Relaxed point defects in TiO2 (I4/mmm)

Each is one defect in a periodic cell, named by the atoms that it adds and removes. Nearby atoms may have rearranged, and its site needn't be the most stable one. Unless it was free, the lattice is the bulk crystal's, which may come from another functional.

One Ti vacancy (O48Ti23, charge -4), loosely relaxed in r2SCAN:
71
Lattice="8.698 0 -3.762 0 -8.698 -3.762 0 0 -11.286" pbc="T T T"
O 5.686 -8.696 -16.932
O 8.673 -5.645 -16.919
O 7.374 -7.356 -15.038
O 4.582 -7.311 -15.044
Ti 8.693 -6.143 -15.044
O 7.324 -4.476 -15.044
O 5.71 -8.697 -13.158
Ti 4.251 -6.954 -13.223
O 2.924 -5.731 -13.184
Ti 1.766 -4.328 -13.167
Ti 6.788 -4.337 -13.184
O 8.696 -3.074 -13.152
O 5.679 -2.938 -13.238
O 3.147 -8.691 -13.076
O 5.673 -5.74 -13.086
O 2.941 -2.961 -13.148
Ti 4.249 -1.709 -13.12
Ti 2.563 -8.688 -11.297
Ti 6.127 -8.686 -11.284
O 4.374 -7.369 -11.268
O 1.422 -7.274 -11.293
O 7.297 -7.301 -11.26
Ti 8.683 -6.143 -11.269
O 1.302 -4.368 -11.283
O 7.365 -4.327 -11.29
Ti 0.107 -2.457 -11.285
O 1.402 -1.459 -11.262
O 4.563 -1.369 -11.292
O 7.341 -1.396 -11.307
Ti 6.154 -0.006 -11.295
Ti 4.226 -1.684 -9.474
O 3.037 -8.69 -9.411
O 5.638 -8.696 -9.412
Ti 4.366 -6.877 -9.39
O 0.019 -5.671 -9.393
O 2.943 -5.736 -9.41
O 5.72 -5.691 -9.395
Ti 1.784 -4.348 -9.409
Ti 6.843 -4.247 -9.391
O 2.953 -2.968 -9.415
O 8.68 -3.023 -9.408
O 5.697 -2.898 -9.377
O 7.293 -7.323 -7.569
Ti 0.01 -2.551 -7.551
Ti 6.195 -8.691 -7.526
O 4.323 -7.366 -7.543
O 1.379 -7.293 -7.521
O 1.322 -4.341 -7.525
O 7.346 -4.247 -7.527
Ti 8.672 -2.547 -7.494
O 1.405 -1.398 -7.528
O 7.301 -1.367 -7.482
O 4.377 -1.324 -7.508
O 3.122 -8.694 -5.733
O 5.688 -5.79 -5.735
O 0.019 -5.616 -5.674
Ti 6.853 -4.463 -5.653
O 2.949 -2.964 -5.658
Ti 4.233 -7.013 -5.583
O 2.95 -5.732 -5.628
Ti 1.789 -4.35 -5.638
O 5.73 -2.998 -5.602
Ti 4.376 -1.826 -5.635
O 1.417 -7.236 -3.779
Ti 0.118 -6.237 -3.784
O 1.306 -4.329 -3.766
O 1.376 -1.396 -3.778
O 7.277 -1.378 -3.784
O 4.321 -1.33 -3.782
Ti 2.554 -0.004 -3.754
O 0.028 -3.058 -1.896

One interstitial O atom (O49Ti24, charge -2), loosely relaxed in r2SCAN:
73
Lattice="8.698 0 -3.762 0 -8.698 -3.762 0 0 -11.286" pbc="T T T"
O 8.42 -8.459 -17.161
O 8.675 -5.663 -16.946
Ti 8.662 -6.193 -15.062
O 7.381 -4.397 -15.064
O 4.334 -7.386 -15.036
O 7.239 -7.275 -14.902
Ti 4.341 -6.885 -13.158
O 2.9 -5.796 -13.189
Ti 1.808 -4.349 -13.186
Ti 6.888 -4.317 -13.187
O 8.662 -3.036 -13.184
O 5.782 -2.889 -13.221
Ti 4.341 -1.777 -13.205
O 5.619 -8.69 -13.147
O 5.684 -5.673 -13.142
O 3.003 -3.012 -13.125
O 5.639 -0.004 -13.109
O 1.44 -1.422 -11.355
Ti 2.531 -8.69 -11.281
O 4.307 -7.386 -11.292
O 7.268 -7.286 -11.273
Ti 8.67 -6.151 -11.271
O 1.305 -4.39 -11.299
O 7.374 -4.329 -11.3
Ti 0.055 -2.584 -11.313
O 4.345 -1.316 -11.277
Ti 2.554 -0.009 -11.283
Ti 6.114 -8.696 -11.24
O 1.383 -7.3 -11.239
O 7.284 -1.419 -11.219
Ti 6.143 -0.02 -11.224
O 2.96 -5.808 -9.426
O 5.683 -5.681 -9.443
O 0.004 -5.65 -9.408
Ti 1.834 -4.455 -9.416
Ti 6.887 -4.342 -9.413
O 2.958 -3.011 -9.428
O 5.752 -2.936 -9.393
Ti 4.31 -1.836 -9.394
O 3.016 -0.014 -9.405
Ti 4.43 -6.981 -9.339
O 7.269 -7.118 -7.883
Ti 0.01 -2.54 -7.551
O 1.345 -7.308 -7.489
O 4.163 -7.334 -7.51
O 1.312 -4.331 -7.546
O 7.384 -4.314 -7.537
Ti 8.668 -2.538 -7.534
O 1.388 -1.394 -7.53
O 7.27 -1.406 -7.498
O 4.313 -1.324 -7.532
Ti 7.084 -8.642 -6.857
Ti 4.331 -6.916 -5.67
O 5.793 -5.824 -5.701
O 0.023 -5.586 -5.674
Ti 6.888 -4.387 -5.663
Ti 1.843 -4.298 -5.663
O 0.011 -3.014 -5.654
O 2.957 -2.911 -5.685
O 5.557 -0.007 -5.696
O 3.013 -5.683 -5.625
O 5.707 -3.014 -5.638
Ti 4.407 -1.75 -5.586
O 2.983 -0.002 -5.641
O 7.333 -1.548 -3.972
O 1.457 -7.293 -3.936
Ti 0.041 -6.182 -3.778
O 1.321 -4.356 -3.781
O 4.149 -1.376 -3.753
Ti 2.528 -0.001 -3.767
O 1.34 -1.376 -3.737
O 0.042 -3.097 -1.911
O 3.064 -0.011 -1.876

One interstitial Ti atom (O48Ti25, charge +4), loosely relaxed in r2SCAN:
73
Lattice="8.698 0 -3.762 0 -8.698 -3.762 0 0 -11.286" pbc="T T T"
O 7.529 -7.529 -15.442
O 4.45 -7.41 -15.069
O 7.407 -4.452 -15.069
Ti 2.42 -8.585 -15.006
Ti 8.586 -2.418 -15.006
O 3.169 -8.68 -13.242
Ti 4.372 -6.848 -13.201
O 5.876 -5.875 -13.179
O 0.024 -5.576 -13.216
O 3.074 -5.63 -13.248
Ti 6.847 -4.369 -13.201
Ti 1.83 -4.315 -13.175
O 8.679 -3.17 -13.242
O 5.628 -3.073 -13.248
Ti 4.311 -1.831 -13.176
O 5.575 -0.026 -13.215
O 2.826 -2.829 -12.959
O 1.288 -7.509 -11.724
O 7.509 -1.292 -11.72
O 4.298 -7.391 -11.304
Ti 0.017 -6.053 -11.296
O 1.347 -4.547 -11.306
O 7.389 -4.299 -11.305
O 4.544 -1.348 -11.306
Ti 6.055 -0.024 -11.297
O 7.346 -7.347 -11.222
O 0.86 -0.86 -10.566
O 2.906 -2.909 -9.609
Ti 1.836 -4.351 -9.458
Ti 4.346 -1.837 -9.456
O 2.947 -8.649 -9.432
Ti 4.355 -6.868 -9.387
O 0.037 -5.792 -9.438
O 2.959 -5.75 -9.38
O 5.774 -5.774 -9.394
Ti 6.866 -4.354 -9.387
O 5.747 -2.959 -9.38
O 8.648 -2.949 -9.431
O 5.79 -0.037 -9.439
Ti 0.148 -0.149 -8.743
O 1.294 -1.295 -7.814
O 1.31 -4.278 -7.55
Ti 6.087 -8.659 -7.545
O 4.357 -7.412 -7.523
O 1.451 -7.255 -7.456
Ti 0.022 -6.203 -7.517
Ti 8.655 -6.089 -7.545
O 7.41 -4.357 -7.523
Ti -0.001 -2.781 -7.49
O 7.253 -1.453 -7.456
O 4.274 -1.311 -7.55
Ti 2.778 0 -7.493
Ti 6.201 -0.024 -7.518
O 7.45 -7.452 -7.42
Ti 4.372 -6.874 -5.651
O 5.795 -5.796 -5.684
O 0.012 -5.594 -5.655
Ti 6.872 -4.371 -5.651
O 2.878 -2.881 -5.705
O 5.593 -0.014 -5.654
O 3.012 -5.695 -5.629
Ti 1.847 -4.346 -5.619
O 5.692 -3.012 -5.63
Ti 4.342 -1.848 -5.619
O 1.313 -4.245 -3.768
O 1.342 -1.344 -3.767
O 4.242 -1.314 -3.769
O 1.513 -7.093 -3.731
Ti 0.007 -2.525 -3.71
O 7.092 -1.516 -3.729
Ti 2.524 -0.009 -3.71
O 0.039 -2.938 -1.795
O 2.937 -0.042 -1.795

One interstitial Ti atom (O48Ti25, charge +3, atomic moments summing to 0.9 μB), loosely relaxed in r2SCAN:
73
Lattice="8.698 0 -3.762 0 -8.698 -3.762 0 0 -11.286" pbc="T T T"
O 7.491 -7.492 -15.414
O 4.375 -7.414 -15.065
O 7.412 -4.377 -15.065
Ti 2.459 -8.583 -15.013
O 1.504 -7.111 -14.997
Ti 8.582 -2.459 -15.012
O 7.109 -1.506 -14.997
O 3.162 -8.684 -13.213
Ti 4.368 -6.856 -13.193
O 5.864 -5.865 -13.234
O 0.018 -5.567 -13.203
O 3.063 -5.633 -13.207
Ti 6.854 -4.369 -13.193
Ti 1.822 -4.315 -13.17
O 8.683 -3.162 -13.213
O 5.632 -3.064 -13.208
Ti 4.313 -1.824 -13.17
O 5.566 -0.019 -13.203
O 2.83 -2.832 -12.995
O 1.317 -7.464 -11.669
O 7.462 -1.319 -11.668
O 4.343 -7.399 -11.305
Ti 0.033 -6.096 -11.31
O 1.327 -4.478 -11.301
O 7.397 -4.344 -11.306
O 4.477 -1.328 -11.301
Ti 6.095 -0.035 -11.31
O 7.337 -7.338 -11.242
O 0.902 -0.903 -10.585
O 2.931 -2.932 -9.551
O 2.978 -8.659 -9.43
Ti 4.354 -6.879 -9.406
O 0.027 -5.781 -9.448
O 2.949 -5.768 -9.421
O 5.763 -5.765 -9.383
Ti 1.831 -4.356 -9.449
Ti 6.877 -4.357 -9.406
O 5.766 -2.95 -9.422
O 8.658 -2.98 -9.43
Ti 4.355 -1.833 -9.448
O 5.781 -0.028 -9.448
Ti 0.163 -0.165 -8.798
O 1.34 -1.342 -7.743
Ti 6.089 -8.662 -7.54
O 4.359 -7.406 -7.522
O 1.441 -7.261 -7.483
Ti 0.014 -6.189 -7.53
Ti 8.66 -6.091 -7.54
O 7.404 -4.361 -7.522
O 1.304 -4.319 -7.548
Ti 0.018 -2.721 -7.515
O 7.26 -1.443 -7.483
O 4.317 -1.305 -7.548
Ti 2.719 -0.02 -7.516
Ti 6.188 -0.016 -7.529
O 7.443 -7.444 -7.4
O 2.9 -2.903 -5.709
Ti 4.359 -6.873 -5.645
O 5.772 -5.773 -5.645
O 2.985 -5.711 -5.637
O 0.006 -5.62 -5.646
Ti 6.871 -4.359 -5.644
Ti 1.832 -4.345 -5.631
O 5.709 -2.986 -5.637
Ti 4.342 -1.834 -5.631
O 5.619 -0.008 -5.646
O 1.309 -4.258 -3.769
O 1.349 -1.351 -3.791
O 4.256 -1.31 -3.769
Ti 0.004 -2.525 -3.733
Ti 2.523 -0.006 -3.733
O 0.037 -2.924 -1.811
O 2.923 -0.039 -1.812

O in place of one Ti atom (O49Ti23, charge -2), loosely relaxed in r2SCAN:
72
Lattice="8.698 0 -3.762 0 -8.698 -3.762 0 0 -11.286" pbc="T T T"
Ti 6.212 -8.697 -15.052
O 7.401 -7.318 -15.052
O 7.388 -4.352 -15.062
Ti 8.632 -2.539 -15.081
O 4.61 -7.336 -15.043
O 5.758 -8.696 -13.163
Ti 4.297 -6.969 -13.224
O 2.94 -5.765 -13.249
O 0.018 -5.668 -13.186
Ti 6.814 -4.357 -13.167
Ti 1.815 -4.349 -13.18
O 5.705 -2.955 -13.217
O 5.732 0 -13.177
O 3.196 -8.685 -13.077
O 5.717 -5.748 -13.11
O 2.935 -2.936 -13.104
Ti 4.295 -1.731 -13.115
O 1.227 -1.169 -11.384
Ti 2.614 -8.69 -11.292
O 4.413 -7.366 -11.271
O 1.467 -7.269 -11.277
O 7.357 -7.314 -11.285
Ti 0.055 -6.154 -11.294
O 1.327 -4.351 -11.304
O 7.417 -4.325 -11.3
O 4.605 -1.357 -11.296
O 7.392 -1.391 -11.3
O 0.84 -0.023 -10.598
O 2.945 -2.899 -9.493
Ti 4.281 -1.676 -9.479
O 5.711 -8.682 -9.412
Ti 4.404 -6.855 -9.416
O 2.999 -5.699 -9.413
O 5.777 -5.702 -9.43
O 0.037 -5.633 -9.415
Ti 1.837 -4.32 -9.427
Ti 6.869 -4.241 -9.42
O 0.052 -3.016 -9.433
O 5.722 -2.912 -9.363
O 1.434 -7.282 -7.562
Ti 8.671 -6.155 -7.57
Ti 0.063 -2.537 -7.555
Ti 2.599 -8.69 -7.515
Ti 6.124 -8.677 -7.523
O 4.402 -7.378 -7.548
O 7.278 -7.274 -7.534
Ti 0.03 -6.154 -7.545
O 7.399 -4.372 -7.539
O 1.36 -4.336 -7.538
O 1.458 -1.401 -7.514
O 7.344 -1.397 -7.504
O 4.417 -1.316 -7.51
Ti 6.185 -0.004 -7.529
O 5.684 -5.764 -5.697
O 0.076 -5.665 -5.661
Ti 1.827 -4.37 -5.652
Ti 6.838 -4.436 -5.661
O 5.774 -2.971 -5.66
Ti 4.267 -7.021 -5.567
O 2.914 -5.809 -5.561
O 0.016 -3.049 -5.647
O 3.003 -3.001 -5.642
Ti 4.381 -1.819 -5.649
O 3.101 -0.011 -5.646
O 1.218 -7.558 -3.825
O 1.319 -4.364 -3.773
Ti 0.042 -2.534 -3.76
O 1.425 -1.401 -3.783
O 7.253 -1.423 -3.779
O 4.397 -1.324 -3.784
O 3.156 0 -1.978
O 0.052 -3.054 -1.892

O in place of one Ti atom (O49Ti23, charge -4), loosely relaxed in r2SCAN:
72
Lattice="8.698 0 -3.762 0 -8.698 -3.762 0 0 -11.286" pbc="T T T"
O 8.647 -5.674 -16.921
O 7.565 -7.521 -15.039
O 2.857 -7.195 -15.036
O 4.979 -7.241 -15.027
O 7.277 -4.576 -15.037
Ti 4.12 -6.992 -13.33
Ti 6.755 -4.455 -13.171
O 8.685 -3.094 -13.158
O 5.666 -3.006 -13.238
O 5.669 -0.047 -13.165
Ti 1.763 -4.278 -13.149
O 2.914 -2.908 -13.136
Ti 4.317 -1.756 -13.129
O 5.615 -5.785 -13.043
O 2.924 -5.65 -13.038
O 4.364 -7.413 -11.294
O 7.318 -7.345 -11.271
O 1.51 -7.245 -11.3
Ti 0.033 -6.183 -11.279
Ti 8.689 -6.176 -11.283
O 7.357 -4.404 -11.288
O 1.256 -4.339 -11.278
Ti 0.049 -2.452 -11.278
O 7.303 -1.522 -11.318
O 1.282 -1.375 -11.26
O 4.557 -1.378 -11.291
Ti 6.216 -0.053 -11.283
Ti 4.261 -1.718 -9.475
Ti 4.332 -6.908 -9.393
O 5.728 -5.758 -9.402
O -0.001 -5.699 -9.398
O 2.941 -5.724 -9.415
Ti 1.778 -4.336 -9.424
Ti 6.839 -4.311 -9.421
O 8.658 -3.061 -9.402
O 2.934 -2.953 -9.439
O 5.685 -2.974 -9.354
O 5.734 -0.098 -9.399
O 3.151 -0.046 -9.304
O 7.37 -7.354 -7.553
Ti 0.029 -2.584 -7.56
Ti 6.142 -8.686 -7.513
O 4.314 -7.392 -7.536
O 1.388 -7.31 -7.54
Ti 8.685 -6.109 -7.544
O 7.397 -4.422 -7.534
O 1.294 -4.332 -7.54
Ti 8.67 -2.553 -7.494
O 1.376 -1.384 -7.515
O 4.381 -1.359 -7.501
O 7.269 -1.417 -7.473
Ti 2.581 -0.008 -7.521
Ti 6.11 0 -7.538
O 5.628 -5.826 -5.758
O 2.934 -5.685 -5.778
O 0.018 -5.655 -5.671
Ti 1.794 -4.328 -5.655
O 2.943 -2.941 -5.653
Ti 6.802 -4.553 -5.625
O 5.73 -3.047 -5.629
Ti 4.404 -1.852 -5.641
O 3.041 0.001 -5.647
O 5.638 -0.014 -5.646
Ti 4.108 -7.067 -5.439
O 1.47 -7.096 -3.761
O 1.319 -4.318 -3.764
O 1.353 -1.399 -3.793
O 7.19 -1.396 -3.78
O 4.334 -1.348 -3.786
Ti 2.567 -0.021 -3.763
O 3.103 -0.029 -1.988
O 0.006 -3.069 -1.893

O in place of one Ti atom (O49Ti23, charge -1, atomic moments summing to 0.9 μB), loosely relaxed in r2SCAN:
72
Lattice="8.698 0 -3.762 0 -8.698 -3.762 0 0 -11.286" pbc="T T T"
O 1.317 -7.581 -15.111
O 7.384 -4.305 -15.052
Ti 8.55 -2.645 -15.061
Ti 6.218 -8.691 -15.046
O 4.604 -7.346 -15.043
O 7.388 -7.299 -15.039
O 2.916 -5.783 -13.265
O 5.732 -8.694 -13.162
Ti 4.278 -6.972 -13.224
O 0 -5.671 -13.18
Ti 1.827 -4.34 -13.171
O 5.72 -2.949 -13.214
O 5.736 0 -13.182
O 3.154 -8.695 -13.089
O 5.69 -5.743 -13.111
Ti 6.796 -4.367 -13.138
O 2.948 -2.935 -13.087
Ti 4.309 -1.736 -13.11
O 1.293 -1.113 -11.408
O 4.399 -7.372 -11.277
O 1.461 -7.289 -11.275
O 7.357 -7.31 -11.295
Ti 0.075 -6.17 -11.273
O 1.322 -4.364 -11.298
O 7.411 -4.324 -11.291
O 4.607 -1.354 -11.298
O 7.396 -1.381 -11.285
O 0.869 -0.014 -10.761
O 2.925 -2.886 -9.52
Ti 4.264 -1.672 -9.485
O 5.717 -8.683 -9.417
Ti 4.404 -6.852 -9.423
O 3.004 -5.693 -9.407
O 5.785 -5.71 -9.432
O 0.023 -5.621 -9.41
Ti 1.84 -4.322 -9.42
Ti 6.844 -4.227 -9.432
O 0.071 -2.989 -9.432
O 5.701 -2.916 -9.348
O 1.438 -7.279 -7.564
Ti 8.589 -6.07 -7.554
Ti 2.6 -8.677 -7.534
Ti 6.102 -8.69 -7.533
O 4.417 -7.38 -7.545
O 7.321 -7.298 -7.545
Ti 0.035 -6.158 -7.544
O 7.401 -4.416 -7.533
O 1.354 -4.336 -7.527
Ti 0.062 -2.529 -7.531
O 1.463 -1.409 -7.499
O 7.343 -1.399 -7.509
O 4.402 -1.316 -7.515
Ti 2.622 -0.005 -7.524
Ti 6.192 -0.002 -7.536
O 5.681 -5.77 -5.686
Ti 6.82 -4.45 -5.653
O 5.784 -2.971 -5.678
Ti 4.384 -1.831 -5.659
Ti 4.247 -7.026 -5.559
O 0.089 -5.688 -5.644
Ti 1.834 -4.375 -5.638
O 0.002 -3.06 -5.636
O 3.01 -3.009 -5.63
O 3.113 -0.011 -5.644
O 2.904 -5.82 -5.537
O 1.319 -4.341 -3.76
Ti 0.055 -2.515 -3.761
O 1.436 -1.394 -3.789
O 7.298 -1.405 -3.787
O 4.429 -1.321 -3.785
O 3.166 -0.005 -1.989
O 0.079 -3.027 -1.88

O in place of one Ti atom (O49Ti23, charge -3, atomic moments summing to 0.9 μB), loosely relaxed in r2SCAN:
72
Lattice="8.698 0 -3.762 0 -8.698 -3.762 0 0 -11.286" pbc="T T T"
O 8.651 -5.681 -16.929
O 7.499 -7.46 -15.031
O 4.823 -7.282 -15.034
O 2.593 -7.244 -15.046
O 7.3 -4.544 -15.036
Ti 4.2 -6.984 -13.247
Ti 6.777 -4.411 -13.179
Ti 1.773 -4.306 -13.163
O 5.677 -2.988 -13.24
O 2.923 -2.934 -13.165
O 5.692 -0.041 -13.17
O 5.666 -5.783 -13.052
O 2.95 -5.684 -13.094
Ti 4.304 -1.757 -13.114
Ti 6.129 -8.692 -11.29
O 4.386 -7.404 -11.281
O 1.491 -7.257 -11.305
O 7.327 -7.337 -11.27
Ti 0.034 -6.177 -11.276
O 1.288 -4.354 -11.286
O 7.368 -4.375 -11.292
Ti 0.098 -2.47 -11.29
O 7.319 -1.483 -11.3
O 1.337 -1.392 -11.276
O 4.56 -1.38 -11.29
Ti 6.205 -0.036 -11.282
Ti 4.251 -1.709 -9.472
Ti 4.347 -6.896 -9.387
O 0.015 -5.692 -9.396
O 2.949 -5.733 -9.411
O 5.733 -5.74 -9.406
Ti 1.791 -4.345 -9.415
Ti 6.829 -4.285 -9.44
O 0.009 -3.079 -9.396
O 8.676 -3.067 -9.394
O 2.941 -2.957 -9.433
O 5.69 -2.949 -9.352
O 5.726 -0.065 -9.392
O 3.152 -0.028 -9.309
O 7.333 -7.329 -7.562
Ti 8.548 -6.065 -7.551
Ti 0.025 -2.574 -7.557
O 4.328 -7.382 -7.53
O 1.397 -7.309 -7.52
Ti 0.002 -6.172 -7.526
O 7.379 -4.413 -7.531
O 1.308 -4.346 -7.529
Ti 8.675 -2.538 -7.5
O 1.39 -1.393 -7.511
O 7.284 -1.41 -7.475
O 4.374 -1.346 -7.504
Ti 2.573 -0.012 -7.522
O 5.663 -5.815 -5.74
O 0.013 -5.659 -5.666
O 2.953 -5.7 -5.715
Ti 4.386 -1.843 -5.65
Ti 6.808 -4.504 -5.598
Ti 1.794 -4.331 -5.646
O 5.731 -3.021 -5.633
O 2.941 -2.946 -5.629
O 3.05 0 -5.643
O 5.649 -0.006 -5.647
Ti 4.167 -7.05 -5.524
O 1.304 -7.336 -3.778
O 1.326 -4.4 -3.766
O 1.372 -1.405 -3.787
O 7.248 -1.384 -3.795
O 4.373 -1.33 -3.784
Ti 6.128 -0.057 -3.757
Ti 2.563 -0.017 -3.764
O 3.127 -0.026 -1.983
O 0.029 -3.078 -1.91

Ti in place of one O atom (O47Ti25, charge +2), loosely relaxed in r2SCAN:
72
Lattice="8.698 0 -3.762 0 -8.698 -3.762 0 0 -11.286" pbc="T T T"
O 5.589 -8.671 -16.918
O 7.335 -7.322 -15.06
O 7.38 -4.355 -15.058
Ti 6.167 -8.673 -15.015
O 4.389 -7.392 -15.043
Ti 8.696 -2.548 -15.017
O 7.211 -1.504 -15.012
Ti 4.339 -6.876 -13.154
O 5.771 -5.773 -13.179
O 2.976 -5.706 -13.194
Ti 6.887 -4.384 -13.17
Ti 1.823 -4.33 -13.17
O 5.71 -2.998 -13.155
O 2.907 -2.889 -13.157
Ti 4.367 -1.851 -13.167
O 2.985 -8.573 -13.136
O 0.128 -5.683 -13.136
Ti 8.634 -6.091 -11.364
Ti 2.516 -8.691 -11.27
Ti 6.155 -8.678 -11.296
O 4.391 -7.379 -11.278
O 7.308 -7.31 -11.3
Ti 0.025 -6.158 -11.271
O 7.401 -4.363 -11.286
O 1.309 -4.271 -11.284
Ti 8.666 -2.52 -11.308
O 7.245 -1.427 -11.268
O 4.295 -1.306 -11.287
O 1.219 -1.224 -11.295
O 1.435 -7.26 -11.205
Ti 2.647 -0.148 -11.187
Ti 4.347 -6.879 -9.4
O 5.811 -5.818 -9.365
O 2.999 -5.691 -9.399
O 0.005 -5.603 -9.445
Ti 6.883 -4.391 -9.416
Ti 1.834 -4.31 -9.407
O 0 -3.021 -9.393
O 5.719 -3.034 -9.407
O 2.922 -2.874 -9.41
Ti 4.396 -1.84 -9.376
O 5.625 -0.038 -9.409
O 1.371 -7.345 -7.573
O 7.279 -1.41 -7.577
O 7.431 -7.465 -7.469
O 4.347 -7.393 -7.506
O 1.319 -4.363 -7.512
O 7.406 -4.406 -7.529
Ti 8.682 -2.529 -7.516
O 1.352 -1.369 -7.491
O 4.332 -1.298 -7.545
Ti 8.543 -6.067 -7.414
O 5.784 -5.701 -5.671
O 5.739 -2.921 -5.68
Ti 4.377 -1.735 -5.664
O 3.095 -0.002 -5.674
O 2.876 -8.614 -5.624
Ti 1.572 -7.13 -5.622
Ti 4.536 -6.919 -5.636
O 0.082 -5.836 -5.619
O 2.869 -5.836 -5.579
Ti 1.771 -4.185 -5.633
Ti 6.911 -4.232 -5.598
O 0.03 -3.122 -5.645
O 8.636 -3.041 -5.647
O 3.001 -2.946 -5.649
O 5.683 -0.033 -5.642
O 1.305 -4.304 -3.759
O 1.384 -1.411 -3.773
O 4.352 -1.303 -3.763
Ti 2.61 -0.09 -3.818
Ti 6.164 -0.064 -3.771

Ti in place of one O atom (O47Ti25, charge +4), loosely relaxed in r2SCAN:
72
Lattice="8.698 0 -3.762 0 -8.698 -3.762 0 0 -11.286" pbc="T T T"
O 5.628 -8.633 -16.913
O 7.282 -7.278 -15.082
O 4.217 -7.201 -15.051
Ti 2.669 -6.081 -15.056
O 7.396 -4.304 -15.063
Ti 6.205 -8.692 -15.038
Ti 8.599 -2.59 -15.012
O 2.978 -5.674 -13.267
O 3.027 -8.696 -13.175
O 5.631 -8.586 -13.178
O 8.652 -5.659 -13.167
O 0.022 -5.637 -13.196
O 8.692 -3.038 -13.162
O 2.946 -2.93 -13.22
Ti 4.368 -1.822 -13.186
O 5.757 -5.737 -13.124
Ti 6.913 -4.349 -13.142
Ti 1.715 -4.213 -13.062
O 5.768 -2.943 -13.139
Ti 4.471 -6.939 -13.038
O 4.341 -7.368 -11.255
O 1.405 -7.302 -11.308
Ti 0.018 -6.178 -11.289
O 1.311 -4.392 -11.267
O 7.419 -4.311 -11.268
Ti 8.67 -2.524 -11.302
O 1.36 -1.5 -11.301
O 4.319 -1.247 -11.282
Ti 2.565 -0.25 -11.286
Ti 6.145 -8.633 -11.247
O 7.305 -7.285 -11.226
O 7.3 -1.381 -11.249
Ti 4.314 -6.86 -9.393
O 2.917 -5.759 -9.408
O 5.717 -5.722 -9.381
Ti 1.824 -4.343 -9.413
Ti 6.853 -4.348 -9.435
O 2.983 -2.962 -9.423
O 5.785 -2.91 -9.4
Ti 4.35 -1.82 -9.367
O 1.332 -4.377 -7.555
O 7.224 -1.364 -7.593
O 4.322 -7.382 -7.544
O 7.244 -7.361 -7.537
O 1.42 -7.282 -7.494
Ti 0.024 -6.165 -7.522
Ti 8.472 -6.114 -7.525
O 7.473 -4.359 -7.535
Ti 8.611 -2.431 -7.538
O 1.383 -1.431 -7.53
O 4.324 -1.283 -7.525
Ti 2.504 -0.034 -7.517
Ti 4.497 -6.947 -5.775
Ti 1.723 -4.219 -5.757
O 5.784 -5.738 -5.706
O 5.75 -2.932 -5.687
Ti 4.327 -1.791 -5.658
O 3 -5.678 -5.554
O 0.03 -5.627 -5.616
Ti 6.883 -4.306 -5.64
O 0.103 -3.053 -5.6
O 2.938 -2.931 -5.554
O 3.033 -0.005 -5.636
O 5.636 -0.004 -5.641
O 1.378 -7.325 -3.768
O 7.269 -1.429 -3.776
O 4.376 -1.291 -3.754
Ti 6.111 -0.073 -3.799
Ti 2.505 -0.017 -3.753
O 1.354 -1.385 -3.74
O 0.064 -3.065 -1.934
O 3.037 0.001 -1.865

Ti in place of one O atom (O47Ti25, charge +6), loosely relaxed in r2SCAN:
72
Lattice="8.698 0 -3.762 0 -8.698 -3.762 0 0 -11.286" pbc="T T T"
O 7.256 -7.29 -15.166
Ti 6.116 -8.663 -15.093
O 4.288 -7.446 -15.077
O 7.46 -4.323 -15.121
Ti 8.664 -6.213 -15.038
Ti 8.655 -2.522 -15.044
Ti 3.983 -4.817 -14.657
O 3.118 -3.362 -13.809
O 2.874 -5.785 -13.562
O 5.409 -5.526 -13.602
O 0.176 -5.651 -13.255
O 5.75 -2.93 -13.302
O 3.006 -8.662 -13.166
O 5.613 -8.605 -13.178
O 8.605 -5.66 -13.187
Ti 6.914 -4.342 -13.19
O 8.623 -3.046 -13.182
Ti 4.353 -1.774 -13.194
O 5.561 -0.049 -13.183
Ti 4.273 -7.172 -13.111
Ti 1.611 -4.367 -13.005
O 1.384 -7.289 -11.297
O 4.333 -7.268 -11.292
O 7.2 -7.189 -11.28
Ti 8.654 -6.163 -11.29
O 1.402 -4.374 -11.27
O 7.361 -4.339 -11.294
Ti 8.581 -2.503 -11.31
O 1.489 -1.595 -11.315
O 4.306 -1.406 -11.317
Ti 2.462 -0.089 -11.317
Ti 6.084 -8.584 -11.232
O 7.22 -1.386 -11.25
O 5.575 -8.605 -9.387
O 2.872 -5.773 -9.407
Ti 6.865 -4.374 -9.372
Ti 1.862 -4.331 -9.386
Ti 4.392 -1.847 -9.395
Ti 4.305 -6.858 -9.342
O 5.685 -5.697 -9.328
O 3.017 -2.988 -9.344
O 5.833 -2.905 -9.323
Ti 8.553 -6.336 -7.55
O 1.321 -1.43 -7.567
Ti 2.457 -8.694 -7.535
O 1.349 -7.277 -7.451
O 4.184 -7.28 -7.464
O 1.335 -4.397 -7.539
O 7.501 -4.327 -7.492
Ti 8.558 -2.386 -7.534
O 7.209 -1.286 -7.467
O 4.315 -1.234 -7.533
Ti 2.44 -0.054 -7.489
O 7.068 -7.235 -7.409
Ti 1.706 -4.254 -5.803
Ti 6.804 -4.345 -5.67
Ti 4.289 -1.758 -5.682
Ti 4.243 -6.913 -5.631
O 0.076 -5.613 -5.576
O 0.113 -3.064 -5.591
O 5.704 -2.955 -5.607
O 2.91 -2.924 -5.608
O 2.998 0 -5.647
O 5.56 -5.673 -5.446
O 3 -5.457 -4.962
O 7.358 -1.314 -3.874
O 1.212 -7.507 -3.832
O 1.35 -1.403 -3.768
O 4.346 -1.252 -3.787
Ti 6.091 -0.061 -3.779
O 0.176 -3.078 -1.962
O 2.993 -0.058 -1.889
